Relaxed point defects in LaBa7MnNb15O48 (P1)

Each is one defect in a periodic cell, named by the atoms that it adds and removes. Nearby atoms may have rearranged, and its site needn't be the most stable one. Unless it was free, the lattice is the bulk crystal's, which may come from another functional.

One O vacancy (Ba7LaMnNb15O47, net moment 5 μB), relaxed in r2SCAN:
71
Lattice="9.8154 0.0064 0.0082 2.8754 9.3863 -0.0148 5.66 18.7771 10.8161" pbc="T T T"
O 4.062 1.542 0.343
La 9.557 3.61 0.333
O 7.239 3.7 0.296
Ba 6.104 8.365 0.34
O 3.441 8.374 0.37
O 10.275 6.041 0.462
O 10.769 8.876 1.528
O 4.243 4.103 1.571
Mn 6.113 4.842 1.638
Nb 9.633 7.488 1.623
Nb 6.049 12.019 1.63
Nb 12.747 9.703 1.675
O 4.55 10.548 1.683
O 11.721 11.36 2.226
O 5.329 6.644 2.343
O 4.476 13.238 2.251
O 8.052 8.373 2.371
O 10.138 6.558 3.177
O 3.162 8.668 3.226
O 6.785 11.228 3.185
O 9.587 13.29 3.278
O 9.409 10.481 3.759
Nb 10.682 11.871 3.823
O 5.86 15.295 3.784
Nb 4.413 7.133 3.853
Nb 7.533 9.465 3.927
Nb 13.861 14.176 3.868
O 5.819 8.79 3.98
O 12.17 13.461 3.989
Ba 7.544 13.094 5.133
O 11.814 10.924 5.173
O 4.886 13.041 5.153
O 8.336 15.61 5.17
O 11.215 17.693 5.202
Ba 13.897 17.787 5.186
O 7.239 10.504 5.73
Ba 4.535 10.462 5.764
O 10.045 12.577 5.755
Ba 10.867 15.116 5.759
O 13.541 15.212 5.755
O 6.609 17.321 5.793
Nb 4.558 14.064 7.02
O 6.264 14.777 6.975
Nb 10.899 18.736 7.042
O 12.611 19.426 6.996
Nb 14.042 21.078 7.004
O 12.549 12.944 7.091
Nb 7.691 16.39 7.056
O 9.058 17.647 7.087
O 8.916 14.898 7.729
O 15.228 19.551 7.714
O 8.228 21.687 7.707
O 11.656 16.965 7.791
O 6.773 16.989 8.645
O 10.31 19.632 8.598
O 13.132 21.648 8.566
O 16.715 24.35 8.625
Nb 5.722 18.577 9.293
Nb 8.849 20.899 9.301
Nb 12.085 23.287 9.349
O 14.124 24.063 9.349
Nb 15.235 25.539 9.304
O 13.928 17.632 9.379
O 7.679 19.456 9.352
O 10.48 22.306 9.359
Ba 12.28 19.944 10.488
O 11.527 24.622 10.522
O 15.022 20.017 10.551
O 7.856 21.992 10.558
Ba 8.831 24.546 10.597
O 14.344 26.658 10.643
